Relaxed structures from a DFT study of Ge on N's site in Si3N4 (P63/m)

They can include metastable forms and reference structures, such as a clean host or a free molecule. Learned potentials proposed many of the starting structures, and made any amorphous part.

A periodic cell (GeN95Si72, charge -1), relaxed in DD-r2SCAN (24.8% exact exchange):
168
Lattice="0 -13.1054 0 11.3496 -6.5527 0 -3.7832 6.5527 11.5686" pbc="T T T"
N 8.995 -6.355 0.639
N 8.567 -15.235 0.709
Si 5.361 -14.621 0.722
Si 9.973 -14.235 0.711
N 5.157 -12.909 0.708
N 8.911 -11.193 0.709
N 1.345 -11.13 0.717
Si 7.351 -10.462 0.718
Si -0.208 -10.361 0.679
N 7.553 -8.751 0.712
N 0.025 -8.67 0.654
N 4.796 -8.726 0.726
Si 9.146 -8.089 0.716
Si 1.607 -8.045 0.716
Si 6.194 -7.709 0.722
N 1.451 -6.338 0.734
N 5.155 -4.599 0.726
Si 3.582 -3.889 0.737
N 1.006 -2.172 0.726
N 3.776 -2.181 0.737
Si 2.396 -1.148 0.735
N 10.271 -17.226 2.084
N 6.532 -10.992 2.149
N 9.911 -8.83 2.074
Si 9.003 -5.342 2.075
N 7.564 -4.36 2.135
Si 7.782 -15.759 2.162
N 6.192 -15.063 2.167
N 2.348 -13.306 2.179
N 9.945 -13.311 2.163
Si 5.119 -11.975 2.156
Si 2.156 -11.582 2.176
Si 9.771 -11.596 2.157
N 3.756 -10.93 2.164
Si 3.983 -9.224 2.168
N 2.414 -8.521 2.165
N 6.182 -6.769 2.174
Si 1.414 -5.429 2.187
Si 6 -5.046 2.17
N 0.03 -4.435 2.178
N 2.786 -4.387 2.18
Si 0.21 -2.735 2.152
N 8.559 -15.24 3.615
Si 5.355 -14.622 3.611
Si 9.968 -14.243 3.615
N 5.153 -12.908 3.606
N 8.924 -11.176 3.613
N 1.341 -11.087 3.617
Si 7.315 -10.536 3.608
Si -0.268 -10.397 3.616
N 7.498 -8.841 3.61
N 0.004 -8.694 3.616
N 4.78 -8.724 3.615
Si 9.139 -8.39 3.614
Si 1.589 -8.078 3.619
Si 6.194 -7.729 3.612
Ge 10.093 -6.464 3.617
N 1.466 -6.366 3.623
N 5.164 -4.592 3.616
Si 3.586 -3.888 3.622
N 0.996 -2.222 3.617
N 3.766 -2.179 3.619
Si 2.367 -1.159 3.618
N 6.182 -6.768 5.05
Si 5.12 -11.975 5.055
Si 2.157 -11.582 5.057
N 6.533 -10.991 5.066
N 3.757 -10.929 5.058
Si 3.984 -9.223 5.062
N 2.413 -8.52 5.074
N -1.405 -6.759 5.067
Si 1.414 -5.43 5.061
Si -1.579 -5.044 5.07
Si 5.999 -5.046 5.061
N 0.03 -4.437 5.059
N 2.786 -4.388 5.064
N 7.564 -4.359 5.098
Si 0.211 -2.737 5.081
Si 7.781 -2.654 5.067
N 6.19 -1.959 5.056
N 2.348 -0.201 5.058
N -1.078 2.432 5.147
Si 9.002 -5.342 5.158
N -1.436 -2.277 5.154
N 8.564 -15.234 6.521
N 5.156 -12.911 6.499
N 8.913 -11.192 6.516
N 1.346 -11.131 6.516
Si 7.353 -10.459 6.495
N 4.795 -8.722 6.502
N 7.556 -8.749 6.504
Si 9.149 -8.087 6.511
Si 1.606 -8.046 6.524
Si -1.378 -7.684 6.519
Si 6.196 -7.707 6.501
N 1.45 -6.339 6.517
N 5.153 -4.599 6.506
Si 3.579 -3.892 6.51
N 1.009 -2.177 6.508
N 3.774 -2.183 6.504
Si 5.359 -1.518 6.5
Si 2.395 -1.149 6.502
Si -0.207 -10.362 6.552
N 0.025 -8.671 6.579
N 8.997 -6.353 6.594
Si 5.149 -11.955 7.931
N 3.776 -10.921 7.943
N 6.542 -10.937 7.938
N 6.162 -6.755 7.944
N -0.004 -4.37 7.949
N 6.189 -1.968 7.944
N 2.365 -0.203 7.95
Si 3.998 -9.215 7.953
N 2.428 -8.51 7.967
N -1.4 -6.751 7.973
Si 1.378 -5.395 7.953
Si -1.59 -5.043 7.958
Si 5.989 -5.038 7.951
N 2.77 -4.378 7.955
N 7.573 -4.364 7.974
Si 0.201 -2.663 7.956
Si 7.774 -2.654 7.957
N -1.371 -1.967 7.973
Si -2.392 1.156 8.002
Si 2.188 1.516 7.952
N -1.015 2.204 7.989
Si 7.356 -10.431 9.375
N 0.003 -8.725 9.428
N 4.802 -8.715 9.394
N 7.573 -8.726 9.375
Si 1.585 -8.06 9.403
Si -1.377 -7.698 9.412
Si 6.197 -7.697 9.389
N 1.401 -6.344 9.394
N -2.42 -4.588 9.399
N 5.149 -4.588 9.392
Si 3.572 -3.886 9.399
N 1.017 -2.173 9.399
N 3.779 -2.178 9.394
Si -2.194 -1.503 9.408
Si 5.363 -1.509 9.387
Si 2.404 -1.147 9.397
N -2.368 0.214 9.442
N 5.188 0.207 9.362
N 1.369 1.965 9.407
Si -0.205 2.675 9.425
N -2.775 4.396 9.405
Si 5.173 -11.952 10.801
N 3.79 -10.918 10.828
N 6.549 -10.903 10.813
Si 3.995 -9.208 10.841
N 2.413 -8.514 10.846
N 6.167 -6.749 10.826
Si 1.364 -5.405 10.839
Si 5.978 -5.041 10.838
N -0.009 -4.371 10.842
N 2.76 -4.39 10.838
Si 0.213 -2.666 10.845
Si 7.764 -2.658 10.846
N -1.354 -1.959 10.845
N 6.188 -1.972 10.822
N 2.375 -0.206 10.845
Si 2.208 1.513 10.848
N -1.416 -6.754 10.858
Si -1.598 -5.037 10.85
N 7.563 -4.367 10.861
Si -2.402 1.163 10.872
N -1.012 2.182 10.864

A periodic cell (GeN95Si72, charge +3), relaxed in r2SCAN:
168
Lattice="0 -13.173 0 11.4081 -6.5865 0 -3.8027 6.5865 11.6245" pbc="T T T"
N 8.612 -15.341 0.718
Si 5.408 -14.753 0.7
Si 9.999 -14.321 0.726
N 5.287 -13.017 0.699
N 1.407 -11.156 0.737
N 8.933 -11.234 0.743
Si -0.211 -10.515 0.729
Si 7.411 -10.471 0.675
N -0.029 -8.792 0.742
N 7.635 -8.773 0.738
Si 9.24 -8.087 0.726
Si 6.341 -7.676 0.688
N 1.409 -6.365 0.75
N 8.984 -6.38 0.729
N 5.16 -4.621 0.73
Si 3.571 -3.894 0.717
N 1.021 -2.169 0.729
N 3.8 -2.192 0.72
Si 2.421 -1.15 0.721
N 4.846 -8.699 0.803
Si 1.525 -8.096 0.774
N 10.407 -17.612 2.181
Si 7.826 -15.839 2.176
N 6.219 -15.19 2.174
N 2.412 -13.373 2.18
N 9.999 -13.374 2.18
Si 5.156 -12.213 2.177
Si 2.205 -11.656 2.179
Si 9.799 -11.658 2.181
N 3.852 -11.077 2.177
N 6.388 -10.803 2.181
Si 4.864 -9.762 2.179
N 10.044 -8.535 2.186
Ge 3.817 -7.167 2.179
N 6.192 -6.759 2.179
Si 1.33 -5.378 2.178
Si 8.996 -5.432 2.182
Si 6.036 -4.982 2.179
N -0.04 -4.363 2.182
N 2.754 -4.383 2.177
N 7.628 -4.381 2.179
Si 0.216 -2.651 2.184
N 8.612 -15.341 3.634
Si 5.408 -14.753 3.648
Si 9.999 -14.321 3.633
N 1.407 -11.155 3.62
N 8.934 -11.233 3.62
Si -0.212 -10.515 3.633
N -0.029 -8.792 3.617
N 7.636 -8.773 3.628
N 4.846 -8.698 3.554
Si 1.524 -8.096 3.583
Si 9.241 -8.087 3.646
N 1.408 -6.365 3.607
N 8.985 -6.38 3.636
N 5.159 -4.622 3.627
Si 3.57 -3.894 3.635
N 1.02 -2.169 3.64
N 3.8 -2.191 3.632
Si 2.42 -1.15 3.638
N 5.288 -13.016 3.655
Si 7.412 -10.471 3.687
Si 6.342 -7.676 3.671
N 3.825 -10.969 5.032
N 2.434 -8.53 5.013
Si 5.197 -12.028 5.1
Si 2.221 -11.644 5.081
N 6.57 -10.963 5.092
Si 3.997 -9.256 5.067
N -1.408 -6.792 5.082
N 6.195 -6.769 5.096
Si 1.376 -5.42 5.092
Si 8.986 -5.43 5.097
Si -1.603 -5.075 5.093
Si 6.012 -5.035 5.099
N -0.014 -4.392 5.068
N 2.777 -4.408 5.082
N 7.608 -4.39 5.082
Si 0.214 -2.673 5.097
Si 7.823 -2.677 5.098
N -1.371 -1.968 5.099
N 6.227 -2.008 5.1
N 2.403 -0.192 5.081
N -1.009 2.16 5.08
N 8.63 -15.35 6.544
N 5.225 -12.968 6.54
N 1.392 -11.184 6.526
N 8.975 -11.2 6.539
Si -0.204 -10.498 6.535
N 0.006 -8.781 6.511
N 7.603 -8.773 6.539
N 4.813 -8.75 6.504
Si 1.592 -8.1 6.512
Si -1.379 -7.742 6.54
N 1.409 -6.378 6.526
N 9.01 -6.38 6.544
N 5.17 -4.612 6.544
Si 3.587 -3.903 6.539
N 1.019 -2.175 6.549
N 3.798 -2.189 6.537
Si 5.395 -1.527 6.547
Si 2.418 -1.148 6.538
Si 7.397 -10.487 6.561
Si 9.2 -8.1 6.559
Si 6.222 -7.734 6.552
Si 5.189 -12.016 7.996
N 3.808 -10.975 7.974
N 6.589 -10.991 8.003
Si 4.014 -9.258 7.974
N 2.431 -8.553 7.961
N -1.406 -6.788 7.99
N 6.193 -6.789 7.997
Si 1.382 -5.43 7.985
Si -1.589 -5.066 7.994
Si 6.012 -5.062 7.997
N 0.002 -4.389 8
N 2.776 -4.401 7.988
N 7.604 -4.39 8.002
Si 0.209 -2.672 8.004
Si 7.818 -2.672 7.997
N -1.375 -1.967 8.016
N 6.229 -1.973 7.998
N 2.386 -0.198 7.989
Si -2.421 1.159 7.994
Si 2.214 1.528 7.984
N -1.015 2.175 7.984
N -0.002 -8.778 9.436
N 4.827 -8.764 9.429
Si 1.592 -8.115 9.42
Si -1.381 -7.736 9.442
Si 6.227 -7.742 9.446
N 1.422 -6.384 9.438
Si 3.589 -3.899 9.428
Si 5.396 -1.514 9.444
Si 2.417 -1.147 9.432
N 5.208 0.208 9.447
N 1.374 1.981 9.436
Si -0.214 2.681 9.434
Si 7.404 -10.498 9.454
N 7.612 -8.78 9.47
N -2.412 -4.601 9.453
N 5.166 -4.615 9.452
N 1.007 -2.163 9.476
N 3.797 -2.185 9.456
Si -2.21 -1.511 9.468
N -2.394 0.209 9.455
N -2.78 4.411 9.451
Si 5.184 -12.016 10.893
N 3.807 -10.976 10.9
N 6.597 -11.011 10.906
Si 4.02 -9.263 10.878
N 2.425 -8.593 10.87
N -1.397 -6.78 10.902
N 6.196 -6.792 10.902
Si 1.393 -5.443 10.88
Si -1.582 -5.06 10.9
Si 6.001 -5.074 10.895
N 0.022 -4.384 10.945
N 2.764 -4.376 10.896
N 7.591 -4.392 10.923
Si 0.193 -2.67 10.914
Si 7.82 -2.672 10.898
N 6.234 -1.969 10.9
N 2.39 -0.182 10.887
Si -2.427 1.167 10.889
Si 2.21 1.552 10.882
N -1.023 2.177 10.894
N -1.369 -1.944 10.967

A periodic cell (GeN95Si72, charge +1), relaxed in r2SCAN:
168
Lattice="0 -13.173 0 11.4081 -6.5865 0 -3.8027 6.5865 11.6245" pbc="T T T"
Si 11.076 -17.05 0.704
N 8.604 -15.338 0.718
Si 5.424 -14.815 0.704
Si 9.992 -14.305 0.725
N 5.462 -13.1 0.682
N 1.134 -11.354 0.682
N 9.039 -11.174 0.708
Si 7.474 -10.47 0.72
N -0.036 -8.767 0.728
N 7.636 -8.759 0.728
N 4.81 -8.478 0.682
Si 1.527 -8.052 0.72
Si 9.233 -8.088 0.725
Si 6.314 -7.654 0.704
N 9.032 -6.37 0.718
N 1.353 -6.344 0.708
N 5.177 -4.638 0.718
Si 3.588 -3.953 0.725
N 1.014 -2.242 0.708
N 3.806 -2.234 0.728
Si 2.406 -1.238 0.72
Ge 3.802 -10.977 1.789
N 10.318 -17.529 2.186
Si 7.827 -15.861 2.18
N 6.218 -15.231 2.186
N 2.228 -13.537 2.192
N 9.964 -13.366 2.183
Si 5.565 -12.23 2.162
Si 1.836 -11.878 2.162
Si 9.825 -11.642 2.189
N 6.805 -11.061 2.192
Si 4.005 -8.825 2.162
N 10.061 -8.533 2.183
N 2.373 -8.335 2.192
N 6.278 -6.759 2.186
Si 1.366 -5.429 2.189
Si 8.968 -5.435 2.18
Si 6.019 -5.049 2.18
N -0.001 -4.391 2.191
N 2.789 -4.447 2.183
N 7.605 -4.391 2.174
Si 0.215 -2.688 2.189
N 8.608 -15.336 3.637
Si 5.404 -14.778 3.648
Si 9.998 -14.307 3.64
Si -0.291 -10.465 3.648
N -0.028 -8.763 3.638
N 7.635 -8.768 3.638
Si 9.229 -8.092 3.64
Si 6.292 -7.689 3.648
N 9.032 -6.373 3.637
N 5.174 -4.636 3.637
Si 3.588 -3.947 3.64
N 3.799 -2.229 3.638
N 5.361 -13.048 3.65
N 1.229 -11.292 3.65
N 9.045 -11.174 3.672
Si 7.473 -10.48 3.662
N 4.816 -8.592 3.65
Si 1.535 -8.047 3.662
N 1.35 -6.339 3.672
N 1.011 -2.247 3.672
Si 2.398 -1.233 3.662
N 3.802 -10.978 4.893
Si 5.213 -12.023 5.047
Si 2.191 -11.677 5.047
Si 4.002 -9.233 5.047
N 6.599 -10.979 5.078
N 2.404 -8.555 5.078
N -1.422 -6.79 5.101
N 6.254 -6.77 5.108
Si 1.374 -5.416 5.125
Si 8.975 -5.433 5.096
Si -1.575 -5.07 5.125
Si 6.017 -5.057 5.096
N 2.787 -4.422 5.101
N 7.605 -4.391 5.082
Si 0.199 -2.688 5.125
Si 7.821 -2.683 5.096
N -1.368 -1.961 5.101
N 6.22 -2.032 5.108
N 2.402 -0.226 5.078
N -1.068 2.215 5.108
N -0.001 -4.391 5.175
N 8.622 -15.342 6.544
N 5.209 -12.961 6.51
N 1.381 -11.205 6.51
Si -0.213 -10.495 6.538
Si 7.401 -10.496 6.546
N -0.001 -8.779 6.546
N 4.816 -8.767 6.51
N 7.607 -8.783 6.546
Si 1.585 -8.101 6.545
Si 9.197 -8.104 6.549
Si -1.384 -7.742 6.549
Si 6.228 -7.742 6.538
N 9.02 -6.383 6.544
N 5.172 -4.621 6.544
Si 3.593 -3.914 6.549
N 3.8 -2.198 6.546
Si 5.391 -1.523 6.538
Si 2.42 -1.163 6.545
N 8.986 -11.2 6.57
N 1.402 -6.377 6.57
N 1.017 -2.183 6.57
N 3.802 -10.977 7.941
Si 5.187 -12.018 7.97
N 6.59 -11 7.987
Si 4.011 -9.258 7.97
N 2.427 -8.552 7.987
N -1.404 -6.791 8.005
N 6.191 -6.794 7.989
Si 1.386 -5.431 8.023
Si -1.594 -5.072 8.023
Si 6.013 -5.069 7.989
N 2.779 -4.406 8.005
N 7.605 -4.391 7.984
Si 0.207 -2.67 8.023
Si 7.813 -2.674 7.989
N -1.378 -1.976 8.005
N 6.23 -1.965 7.989
N 2.389 -0.208 7.987
Si -2.421 1.156 7.989
Si 2.209 1.516 7.97
N -1.015 2.173 7.989
N -0.001 -4.391 8.108
Si 7.377 -10.489 9.444
N -0.001 -8.787 9.443
N 4.818 -8.76 9.423
N 7.6 -8.78 9.443
Si 1.591 -8.126 9.444
Si -1.378 -7.752 9.445
Si 6.216 -7.741 9.438
N 5.174 -4.616 9.44
Si 3.599 -3.903 9.445
N 3.806 -2.193 9.443
Si -2.223 -1.518 9.445
Si 5.398 -1.514 9.438
Si 2.437 -1.145 9.444
N -2.394 0.203 9.44
N 5.214 0.207 9.423
N 1.374 1.966 9.423
Si -0.208 2.668 9.438
N -2.783 4.413 9.44
N 1.413 -6.379 9.481
N -2.429 -4.622 9.481
N 1.014 -2.172 9.481
Si 5.161 -12.024 10.875
N 3.802 -10.977 10.884
N 6.502 -10.937 10.86
Si 4.028 -9.277 10.875
N 2.417 -8.66 10.86
N -1.38 -6.817 10.92
N 6.179 -6.79 10.889
Si 1.462 -5.473 10.947
Si -1.67 -5.117 10.947
Si 6.028 -5.067 10.879
N 2.79 -4.373 10.919
N 7.605 -4.391 10.853
Si 7.808 -2.687 10.879
Si 0.205 -2.583 10.947
N -1.412 -1.983 10.919
N 6.24 -1.957 10.889
N 2.487 -0.163 10.86
Si -2.429 1.168 10.879
Si 2.216 1.541 10.874
N -1.013 2.16 10.889
N -0.001 -4.391 11.258

A periodic cell (GeN95Si72, charge -1), relaxed in r2SCAN:
168
Lattice="0 -13.173 0 11.4081 -6.5865 0 -3.8027 6.5865 11.6245" pbc="T T T"
N 9.041 -6.389 0.644
N 8.611 -15.312 0.712
Si 5.389 -14.696 0.725
Si 10.025 -14.309 0.714
N 5.184 -12.976 0.712
N 8.956 -11.251 0.713
N 1.352 -11.188 0.721
Si 7.389 -10.517 0.722
Si -0.209 -10.416 0.683
N 4.821 -8.77 0.73
N 7.592 -8.797 0.715
N 0.026 -8.715 0.658
Si 1.615 -8.087 0.72
Si 9.194 -8.13 0.719
Si 6.226 -7.748 0.725
N 1.458 -6.371 0.738
N 5.181 -4.623 0.73
Si 3.6 -3.91 0.74
N 1.011 -2.182 0.729
N 3.796 -2.192 0.741
Si 2.408 -1.154 0.738
N 10.324 -17.316 2.094
N 9.963 -8.874 2.085
Si 9.048 -5.373 2.09
N 7.603 -4.382 2.145
Si 7.822 -15.84 2.173
N 6.224 -15.14 2.177
N 2.36 -13.374 2.189
N 9.996 -13.38 2.174
Si 5.146 -12.037 2.166
Si 9.821 -11.657 2.168
Si 2.168 -11.641 2.187
N 3.776 -10.986 2.175
N 6.567 -11.049 2.159
Si 4.004 -9.271 2.178
N 2.427 -8.564 2.176
N 6.214 -6.803 2.185
Si 1.421 -5.457 2.197
Si 6.03 -5.072 2.181
N 0.029 -4.458 2.189
N 2.8 -4.41 2.191
Si 0.21 -2.749 2.162
N 8.603 -15.318 3.632
Si 5.383 -14.697 3.629
Si 10.02 -14.317 3.632
N 5.18 -12.975 3.623
N 8.968 -11.236 3.63
N 1.348 -11.145 3.634
Si 7.353 -10.59 3.625
Si -0.269 -10.453 3.633
N 7.537 -8.886 3.627
N 4.804 -8.768 3.632
N 0.004 -8.741 3.634
Si 9.184 -8.423 3.632
Si 1.597 -8.12 3.637
Si 6.226 -7.768 3.63
Ge 10.158 -6.494 3.634
N 1.474 -6.4 3.641
N 5.19 -4.616 3.633
Si 3.604 -3.908 3.639
N 1.001 -2.231 3.634
N 3.785 -2.19 3.637
Si 2.379 -1.165 3.635
Si 5.147 -12.036 5.08
Si 2.169 -11.641 5.081
N 3.777 -10.985 5.082
N 6.567 -11.049 5.09
Si 4.004 -9.27 5.087
N 2.426 -8.564 5.099
N -1.412 -6.794 5.091
N 6.215 -6.802 5.074
Si 1.421 -5.458 5.085
Si -1.587 -5.071 5.094
Si 6.03 -5.071 5.086
N 0.03 -4.459 5.083
N 2.799 -4.411 5.088
N 7.602 -4.382 5.123
Si 0.211 -2.75 5.105
Si 7.821 -2.667 5.091
N 6.222 -1.969 5.08
N 2.359 -0.201 5.082
Si 9.048 -5.373 5.178
N -1.443 -2.287 5.178
N -1.084 2.444 5.173
N 5.182 -12.978 6.53
N 8.958 -11.251 6.547
N 1.352 -11.189 6.548
Si 7.391 -10.514 6.526
N 4.82 -8.766 6.533
N 7.595 -8.794 6.535
Si 9.197 -8.128 6.543
Si 6.228 -7.747 6.533
N 1.458 -6.372 6.548
N 5.178 -4.623 6.537
Si 3.597 -3.912 6.541
N 1.014 -2.187 6.54
N 3.793 -2.194 6.536
Si 5.387 -1.525 6.532
Si 2.407 -1.155 6.534
N 8.608 -15.312 6.552
Si -0.208 -10.416 6.584
N 0.025 -8.716 6.61
Si 1.614 -8.087 6.556
Si -1.384 -7.724 6.551
N 9.043 -6.387 6.625
Si 5.176 -12.017 7.969
N 3.795 -10.977 7.982
N 6.576 -10.994 7.976
Si 4.019 -9.262 7.992
N 2.441 -8.554 8.005
N -1.408 -6.786 8.011
N 6.193 -6.79 7.982
Si 1.385 -5.423 7.991
Si -1.599 -5.069 7.997
Si 6.02 -5.064 7.989
N -0.004 -4.393 7.988
N 2.784 -4.401 7.993
N 7.612 -4.387 8.012
Si 0.202 -2.676 7.995
Si 7.814 -2.668 7.995
N -1.377 -1.977 8.012
N 6.221 -1.978 7.982
N 2.376 -0.204 7.989
Si -2.405 1.162 8.039
Si 2.199 1.524 7.991
N -1.021 2.214 8.027
Si 7.394 -10.485 9.42
N 4.827 -8.759 9.44
N 7.612 -8.771 9.421
Si 1.593 -8.101 9.449
Si 6.229 -7.737 9.435
N 1.409 -6.377 9.44
N -2.434 -4.612 9.444
N 5.175 -4.612 9.438
Si 3.591 -3.906 9.444
N 1.022 -2.183 9.445
N 3.798 -2.19 9.44
Si 5.391 -1.516 9.432
Si 2.416 -1.153 9.443
N 5.215 0.208 9.408
N 0.003 -8.77 9.474
Si -1.384 -7.737 9.457
Si -2.205 -1.51 9.453
N -2.38 0.214 9.487
N 1.376 1.975 9.453
Si -0.206 2.688 9.47
N -2.789 4.419 9.451
Si 5.2 -12.014 10.854
N 3.81 -10.974 10.881
N 6.582 -10.96 10.865
Si 4.016 -9.255 10.893
N 2.426 -8.558 10.898
N -1.423 -6.788 10.911
N 6.199 -6.784 10.879
Si 1.371 -5.433 10.891
Si -1.607 -5.063 10.903
Si 6.008 -5.067 10.89
N -0.009 -4.393 10.895
N 2.774 -4.413 10.89
N 7.602 -4.389 10.913
Si 0.214 -2.679 10.897
Si 7.804 -2.672 10.898
N -1.361 -1.969 10.898
N 6.22 -1.982 10.874
N 2.386 -0.206 10.898
Si -2.415 1.169 10.925
Si 2.219 1.521 10.901
N -1.018 2.193 10.917
